Relaxed structures from a DFT study of Ru on W's site at the 1/2⟨111⟩ edge dislocation in W (Im-3m)

They can include metastable forms and reference structures, such as a clean host or a free molecule. Learned potentials proposed many of the starting structures, and made any amorphous part.

The defect in the dipole's cell (RuW608), relaxed in PBEsol with the first 428 atoms held:
609
Lattice="39.8148 0 0 0.4843 31.2347 -2.5757 0 0 7.7272" pbc="T T T"
W 19.298 15.622 -1.289
W 0.711 15.689 -1.291
W 3.355 15.82 -1.294
W 16.659 15.759 -1.286
W 6.01 15.929 -1.294
W 14.012 15.882 -1.284
W 8.679 15.984 -1.291
W 11.351 15.967 -1.287
W 3.272 20.339 -1.292
W 16.762 20.297 -1.286
W 5.967 20.417 -1.292
W 11.377 20.444 -1.288
W 14.076 20.389 -1.286
W 8.672 20.455 -1.29
W 3.152 24.807 -1.289
W 16.925 24.777 -1.291
W 5.909 24.88 -1.291
W 8.663 24.918 -1.29
W 11.415 24.911 -1.289
W 14.168 24.861 -1.289
W 19.92 29.047 -1.291
W 40.011 29.091 -1.287
W 3.028 29.21 -1.289
W 17.08 29.177 -1.29
W 5.849 29.31 -1.29
W 14.257 29.289 -1.29
W 8.653 29.368 -1.291
W 11.45 29.361 -1.29
W 5.374 9.097 -0.057
W 7.901 9.272 -0.063
W 0.574 0.068 -0.001
W 17.627 0.074 -0.002
W 3.426 0.197 -0.001
W 14.772 0.211 -0.003
W 6.273 0.311 -0.003
W 11.928 0.324 0
W 9.102 0.365 -0.002
W 26.237 4.12 -0.001
W 29.012 4.095 0
W 31.789 4.123 0.001
W 23.455 4.192 0
W 34.573 4.195 0
W 20.657 4.295 0.002
W 37.372 4.295 -0.003
W 0.37 4.408 -0.006
W 17.84 4.415 0.005
W 3.21 4.536 -0.01
W 14.991 4.553 0.006
W 6.105 4.687 -0.01
W 12.079 4.715 -0.001
W 9.093 4.819 0
W 23.569 8.638 -0.002
W 26.292 8.576 -0.002
W 29.019 8.553 -0.001
W 31.748 8.574 0.001
W 34.474 8.634 0.002
W 20.855 8.729 0.001
W 37.193 8.722 -0.002
W 18.154 8.838 0.008
W 39.901 8.827 -0.008
W 2.76 8.949 -0.023
W 15.489 8.968 0.026
W 10.375 9.293 0.041
W 37.052 13.234 0.002
W 21.007 13.252 -0.003
W 18.364 13.384 -0.001
W 39.701 13.363 0
W 2.523 13.502 -0.004
W 15.731 13.528 0.002
W 5.157 13.643 -0.005
W 7.801 13.742 -0.004
W 13.098 13.666 0.002
W 10.452 13.753 0
W 18.472 17.949 0.001
W 2.43 18.047 -0.005
W 5.097 18.148 -0.005
W 15.82 18.071 0.002
W 7.779 18.21 -0.003
W 10.468 18.217 0
W 13.151 18.166 0.002
W 18.644 22.481 -0.005
W 2.308 22.552 -0.002
W 5.031 22.632 -0.004
W 15.933 22.578 -0.001
W 7.758 22.681 -0.003
W 10.486 22.687 -0.001
W 13.212 22.651 0
W 18.875 26.91 -0.005
W 2.158 26.983 0
W 16.072 27.02 -0.002
W 4.952 27.076 -0.002
W 7.733 27.134 -0.003
W 10.508 27.145 -0.002
W 13.285 27.104 -0.001
W 21.919 31.124 0
W 36.119 31.087 -0.002
W 38.972 31.217 -0.001
W 12.895 9.13 0.063
W 7.845 6.914 1.249
W 25.276 1.925 1.288
W 28.078 1.872 1.288
W 30.875 1.887 1.288
W 22.458 2.027 1.288
W 33.685 1.962 1.288
W 36.509 2.071 1.286
W 19.623 2.152 1.289
W 39.346 2.193 1.285
W 2.385 2.325 1.284
W 16.77 2.29 1.288
W 13.895 2.44 1.286
W 5.261 2.468 1.286
W 8.141 2.579 1.282
W 11.014 2.568 1.288
W 28.098 6.325 1.287
W 30.85 6.332 1.288
W 22.591 6.436 1.289
W 25.346 6.362 1.287
W 33.605 6.383 1.288
W 19.829 6.534 1.292
W 36.365 6.465 1.286
W 17.058 6.646 1.3
W 39.13 6.564 1.281
W 2.091 6.674 1.271
W 4.908 6.789 1.259
W 14.248 6.765 1.31
W 11.331 6.902 1.325
W 25.418 10.831 1.284
W 28.12 10.79 1.286
W 30.826 10.796 1.288
W 33.528 10.847 1.29
W 22.728 10.913 1.284
W 36.219 10.936 1.29
W 20.054 11.022 1.287
W 38.894 11.047 1.287
W 17.401 11.149 1.293
W 1.731 11.175 1.279
W 4.355 11.326 1.27
W 14.775 11.3 1.302
W 6.958 11.479 1.267
W 9.565 11.543 1.288
W 12.173 11.461 1.306
W 20.178 15.576 1.285
W 1.592 15.734 1.284
W 17.539 15.714 1.289
W 14.896 15.844 1.292
W 4.239 15.86 1.281
W 12.24 15.945 1.29
W 6.899 15.955 1.283
W 9.57 15.986 1.287
W 1.483 20.271 1.284
W 17.653 20.261 1.288
W 4.169 20.369 1.283
W 6.868 20.435 1.285
W 12.278 20.431 1.289
W 14.973 20.361 1.29
W 9.574 20.457 1.287
W 1.309 24.746 1.289
W 17.845 24.745 1.283
W 4.072 24.835 1.286
W 15.086 24.836 1.286
W 6.828 24.898 1.285
W 9.58 24.921 1.286
W 12.332 24.899 1.287
W 20.871 29.001 1.285
W 1.141 29.131 1.288
W 18.025 29.135 1.285
W 3.97 29.246 1.286
W 6.786 29.336 1.285
W 12.383 29.343 1.285
W 15.196 29.255 1.286
W 9.586 29.374 1.285
W 3.644 8.994 2.544
W 6.228 9.16 2.504
W 8.746 9.3 2.54
W 18.579 0.028 2.575
W 1.525 0.112 2.575
W 4.377 0.238 2.574
W 15.724 0.166 2.573
W 7.218 0.338 2.571
W 12.874 0.291 2.574
W 10.042 0.362 2.574
W 27.163 4.106 2.575
W 29.937 4.099 2.576
W 32.716 4.143 2.576
W 24.384 4.164 2.575
W 35.505 4.226 2.575
W 21.591 4.258 2.577
W 38.308 4.331 2.572
W 1.313 4.449 2.568
W 18.781 4.373 2.579
W 15.946 4.505 2.583
W 4.167 4.583 2.566
W 7.089 4.737 2.574
W 13.058 4.661 2.581
W 10.076 4.81 2.566
W 24.476 8.614 2.573
W 27.2 8.563 2.574
W 29.928 8.555 2.576
W 32.656 8.59 2.577
W 21.758 8.696 2.575
W 35.381 8.661 2.577
W 19.052 8.8 2.581
W 38.098 8.755 2.572
W 0.982 8.865 2.564
W 16.375 8.921 2.593
W 13.754 9.07 2.625
W 11.222 9.255 2.642
W 21.891 13.211 2.572
W 19.244 13.339 2.574
W 37.936 13.276 2.577
W 0.766 13.408 2.574
W 16.608 13.479 2.577
W 3.401 13.55 2.571
W 13.976 13.623 2.578
W 6.037 13.683 2.571
W 11.336 13.732 2.577
W 8.685 13.758 2.573
W 19.353 17.905 2.576
W 0.66 17.966 2.572
W 16.705 18.033 2.577
W 3.317 18.084 2.57
W 14.043 18.138 2.578
W 5.99 18.174 2.571
W 8.675 18.219 2.573
W 11.364 18.205 2.576
W 16.838 22.548 2.574
W 3.215 22.581 2.572
W 14.12 22.63 2.576
W 5.939 22.653 2.572
W 8.667 22.688 2.573
W 11.395 22.68 2.575
W 19.814 26.871 2.57
W 40.102 26.911 2.577
W 3.09 27.016 2.574
W 17.005 26.986 2.572
W 5.88 27.1 2.573
W 8.658 27.144 2.573
W 11.433 27.137 2.574
W 14.212 27.08 2.574
W 22.871 31.078 2.576
W 37.07 31.13 2.574
W 20.015 31.216 2.575
W 3.022 6.712 3.841
W 5.87 6.835 3.829
W 5.223 11.382 3.842
W 7.826 11.514 3.846
W 26.212 1.9 3.864
W 29.01 1.869 3.864
W 31.81 1.906 3.864
W 23.399 1.989 3.863
W 34.625 1.996 3.863
W 20.57 2.109 3.864
W 37.454 2.111 3.861
W 0.48 2.236 3.86
W 17.724 2.243 3.864
W 3.342 2.372 3.86
W 14.856 2.39 3.862
W 6.223 2.512 3.862
W 11.973 2.532 3.86
W 9.099 2.584 3.859
W 26.263 6.345 3.862
W 29.015 6.322 3.863
W 31.768 6.345 3.864
W 23.51 6.408 3.863
W 34.524 6.407 3.863
W 20.75 6.499 3.866
W 37.286 6.497 3.86
W 0.238 6.599 3.854
W 17.984 6.607 3.872
W 15.193 6.724 3.884
W 8.96 6.919 3.85
W 12.319 6.864 3.899
W 26.318 10.813 3.861
W 29.022 10.786 3.862
W 31.728 10.808 3.864
W 23.624 10.882 3.859
W 34.427 10.874 3.866
W 20.943 10.983 3.861
W 37.113 10.971 3.865
W 18.283 11.105 3.866
W 39.78 11.088 3.86
W 2.609 11.222 3.852
W 15.648 11.246 3.874
W 13.041 11.413 3.883
W 10.437 11.53 3.874
W 39.646 15.643 3.862
W 18.419 15.668 3.863
W 2.473 15.778 3.858
W 15.778 15.802 3.867
W 5.124 15.897 3.857
W 13.127 15.916 3.867
W 7.788 15.974 3.86
W 10.46 15.981 3.864
W 18.542 20.222 3.863
W 2.377 20.306 3.859
W 15.868 20.331 3.865
W 5.068 20.395 3.859
W 7.77 20.447 3.861
W 13.178 20.412 3.865
W 10.476 20.453 3.863
W 18.767 24.71 3.857
W 2.231 24.778 3.863
W 16.005 24.808 3.861
W 4.99 24.859 3.861
W 7.746 24.911 3.861
W 10.498 24.919 3.862
W 13.25 24.882 3.862
W 39.063 29.049 3.864
W 18.971 29.092 3.86
W 2.086 29.171 3.863
W 16.137 29.217 3.861
W 4.91 29.28 3.861
W 13.319 29.319 3.861
W 7.72 29.356 3.861
W 10.518 29.371 3.861
W 16.676 0.12 5.149
W 5.325 0.277 5.149
W 13.822 0.253 5.149
W 8.161 0.356 5.148
W 36.438 4.259 5.149
W 39.246 4.369 5.146
W 2.259 4.491 5.142
W 5.133 4.634 5.141
W 11.078 4.768 5.137
W 25.384 8.593 5.149
W 39.001 8.79 5.146
W 1.873 8.905 5.135
W 4.513 9.043 5.108
W 7.064 9.223 5.073
W 22.777 13.173 5.147
W 20.125 13.295 5.148
W 1.645 13.455 5.149
W 4.278 13.598 5.146
W 6.918 13.717 5.147
W 1.544 18.008 5.147
W 4.206 18.118 5.146
W 6.884 18.195 5.147
W 17.742 22.515 5.148
W 4.122 22.608 5.147
W 6.848 22.669 5.148
W 17.939 26.949 5.147
W 6.806 27.119 5.148
W 9.583 27.148 5.149
W 15.141 27.052 5.149
W 39.438 0.025 5.15
W 2.475 0.155 5.151
W 10.984 0.347 5.151
W 25.311 4.14 5.151
W 28.088 4.098 5.151
W 30.863 4.108 5.152
W 22.524 4.224 5.152
W 33.644 4.167 5.151
W 19.72 4.334 5.154
W 16.896 4.459 5.158
W 14.028 4.606 5.156
W 8.095 4.783 5.159
W 28.11 8.556 5.15
W 30.838 8.562 5.152
W 33.565 8.611 5.153
W 22.663 8.666 5.15
W 36.287 8.69 5.151
W 19.952 8.763 5.154
W 17.263 8.878 5.163
W 14.616 9.017 5.187
W 12.057 9.2 5.225
W 9.556 9.3 5.156
W 38.819 13.319 5.152
W 17.486 13.431 5.151
W 14.854 13.577 5.154
W 12.218 13.703 5.154
W 9.568 13.762 5.15
W 17.589 17.992 5.153
W 14.932 18.106 5.154
W 9.572 18.221 5.15
W 12.259 18.189 5.153
W 1.403 22.52 5.151
W 15.027 22.606 5.151
W 9.577 22.69 5.15
W 12.304 22.668 5.151
W 1.223 26.947 5.152
W 4.022 27.047 5.15
W 12.358 27.123 5.15
W 23.822 31.034 5.152
W 20.968 31.17 5.151
W 38.021 31.173 5.15
W 27.145 1.883 6.44
W 29.943 1.875 6.44
W 32.746 1.932 6.439
W 24.338 1.955 6.439
W 35.567 2.032 6.438
W 21.515 2.067 6.44
W 18.675 2.197 6.44
W 38.399 2.151 6.436
W 1.431 2.28 6.436
W 15.814 2.339 6.439
W 4.301 2.42 6.437
W 12.933 2.49 6.436
W 7.182 2.55 6.436
W 10.057 2.582 6.439
W 27.181 6.332 6.438
W 29.933 6.325 6.439
W 24.428 6.383 6.439
W 32.686 6.362 6.44
W 35.444 6.435 6.438
W 21.671 6.467 6.441
W 38.208 6.53 6.435
W 1.163 6.636 6.426
W 18.907 6.569 6.446
W 3.961 6.749 6.413
W 6.849 6.882 6.393
W 27.219 10.799 6.437
W 29.924 10.788 6.439
W 32.629 10.825 6.441
W 21.835 10.947 6.436
W 24.52 10.855 6.435
W 35.324 10.903 6.442
W 38.005 11.008 6.439
W 0.849 11.131 6.433
W 19.167 11.063 6.44
W 16.523 11.196 6.447
W 3.483 11.273 6.424
W 6.089 11.435 6.417
W 8.694 11.537 6.429
W 16.128 6.685 6.456
W 13.293 6.811 6.466
W 10.273 6.922 6.451
W 13.906 11.357 6.457
W 11.304 11.501 6.455
W 29.916 19.698 -1.285
W 27.312 19.762 -1.311
W 32.517 19.8 -1.264
W 24.71 19.905 -1.308
W 35.121 19.963 -1.272
W 22.085 20.054 -1.298
W 37.751 20.11 -1.283
W 0.593 20.234 -1.29
W 19.434 20.183 -1.29
W 28.228 24.311 -1.326
W 25.282 24.444 -1.316
W 34.623 24.488 -1.264
W 22.462 24.559 -1.307
W 37.429 24.606 -1.275
W 0.387 24.714 -1.285
W 19.688 24.673 -1.296
W 28.533 28.651 -1.291
W 31.397 28.671 -1.284
W 25.653 28.764 -1.287
W 34.278 28.808 -1.288
W 22.774 28.91 -1.29
W 37.157 28.96 -1.287
W 31.717 24.332 -1.247
W 26.586 22.072 -0.071
W 29.023 13.024 -0.002
W 31.712 13.046 0.002
W 23.665 13.142 -0.005
W 26.337 13.058 -0.004
W 34.389 13.124 0.003
W 29.034 17.489 0.001
W 31.688 17.512 0
W 26.387 17.554 -0.002
W 34.324 17.64 0.005
W 23.752 17.68 -0.005
W 21.116 17.818 -0.002
W 36.955 17.784 0.002
W 39.594 17.922 -0.002
W 29.09 21.935 -0.044
W 24.003 22.238 -0.034
W 34.096 22.19 0.048
W 36.729 22.335 0.017
W 21.343 22.367 -0.013
W 39.41 22.452 0.004
W 30.456 26.409 0
W 27.482 26.487 0.003
W 33.439 26.59 0.007
W 24.548 26.652 -0.01
W 36.326 26.748 0.008
W 21.694 26.786 -0.009
W 39.161 26.873 0.003
W 27.611 30.896 -0.003
W 30.433 30.878 0.001
W 24.77 30.995 0
W 33.263 30.956 0.002
W 31.558 22.002 0.103
W 26.244 24.405 1.249
W 25.472 15.336 1.281
W 28.136 15.266 1.285
W 30.808 15.267 1.289
W 33.476 15.34 1.293
W 22.821 15.448 1.283
W 36.125 15.463 1.291
W 38.767 15.597 1.288
W 28.18 19.729 1.278
W 30.782 19.724 1.296
W 25.58 19.858 1.268
W 33.383 19.854 1.314
W 22.964 20.009 1.275
W 35.994 20.016 1.299
W 20.32 20.141 1.284
W 38.634 20.153 1.291
W 29.343 24.264 1.288
W 32.716 24.385 1.33
W 23.395 24.521 1.265
W 35.567 24.529 1.308
W 20.611 24.636 1.277
W 38.356 24.643 1.297
W 29.487 28.646 1.287
W 26.613 28.719 1.289
W 32.355 28.71 1.29
W 23.731 28.863 1.286
W 35.242 28.863 1.288
W 38.111 29.005 1.289
W 27.456 22.038 2.493
W 24.888 22.193 2.529
W 27.231 13.041 2.572
W 29.92 13.024 2.576
W 24.553 13.109 2.571
W 32.606 13.067 2.579
W 35.28 13.156 2.579
W 27.267 17.522 2.573
W 29.917 17.486 2.576
W 24.629 17.634 2.57
W 32.564 17.555 2.578
W 35.2 17.687 2.579
W 21.995 17.772 2.572
W 37.833 17.832 2.576
Ru 29.909 21.857 2.587
W 34.955 22.245 2.611
W 22.239 22.327 2.557
W 19.549 22.443 2.569
W 37.614 22.378 2.587
W 0.499 22.488 2.578
W 28.483 26.43 2.585
W 31.457 26.456 2.569
W 25.514 26.602 2.565
W 34.41 26.649 2.584
W 22.641 26.743 2.565
W 37.276 26.791 2.582
W 28.553 30.88 2.574
W 31.373 30.896 2.579
W 25.72 30.956 2.575
W 34.212 30.996 2.576
W 32.372 22.083 2.657
W 26.446 19.806 3.834
W 23.838 19.959 3.847
W 27.2 24.354 3.818
W 24.331 24.485 3.838
W 21.534 24.598 3.849
W 26.357 15.304 3.858
W 29.027 15.257 3.862
W 31.699 15.285 3.866
W 23.703 15.408 3.858
W 34.359 15.379 3.869
W 21.06 15.534 3.86
W 37.006 15.506 3.866
W 29.047 19.702 3.862
W 31.649 19.758 3.876
W 34.249 19.912 3.881
W 21.203 20.098 3.856
W 36.87 20.065 3.872
W 39.519 20.195 3.863
W 30.673 24.258 3.866
W 33.674 24.448 3.895
W 36.499 24.568 3.88
W 39.278 24.679 3.869
W 27.574 28.679 3.862
W 30.442 28.65 3.867
W 24.69 28.813 3.863
W 33.317 28.758 3.864
W 36.201 28.912 3.864
W 21.819 28.957 3.861
W 28.126 13.028 5.149
W 25.445 13.083 5.147
W 25.506 17.593 5.145
W 22.873 17.726 5.146
W 28.26 21.964 5.059
W 25.735 22.135 5.09
W 23.121 22.282 5.126
W 20.449 22.405 5.141
W 26.489 26.547 5.145
W 23.592 26.699 5.14
W 20.751 26.829 5.144
W 26.666 30.922 5.15
W 30.816 13.033 5.153
W 33.499 13.092 5.154
W 36.167 13.194 5.155
W 28.146 17.49 5.152
W 30.799 17.499 5.152
W 33.444 17.595 5.152
W 36.077 17.736 5.155
W 20.237 17.863 5.151
W 38.712 17.878 5.15
W 30.723 21.946 5.219
W 33.234 22.132 5.21
W 35.841 22.291 5.176
W 38.513 22.416 5.158
W 29.482 26.397 5.151
W 32.452 26.523 5.153
W 35.373 26.701 5.16
W 38.22 26.834 5.156
W 29.492 30.872 5.151
W 32.317 30.922 5.155
W 35.162 31.039 5.151
W 27.247 15.284 6.436
W 29.918 15.254 6.439
W 32.587 15.312 6.443
W 24.586 15.37 6.434
W 35.243 15.419 6.443
W 21.94 15.49 6.435
W 37.887 15.552 6.441
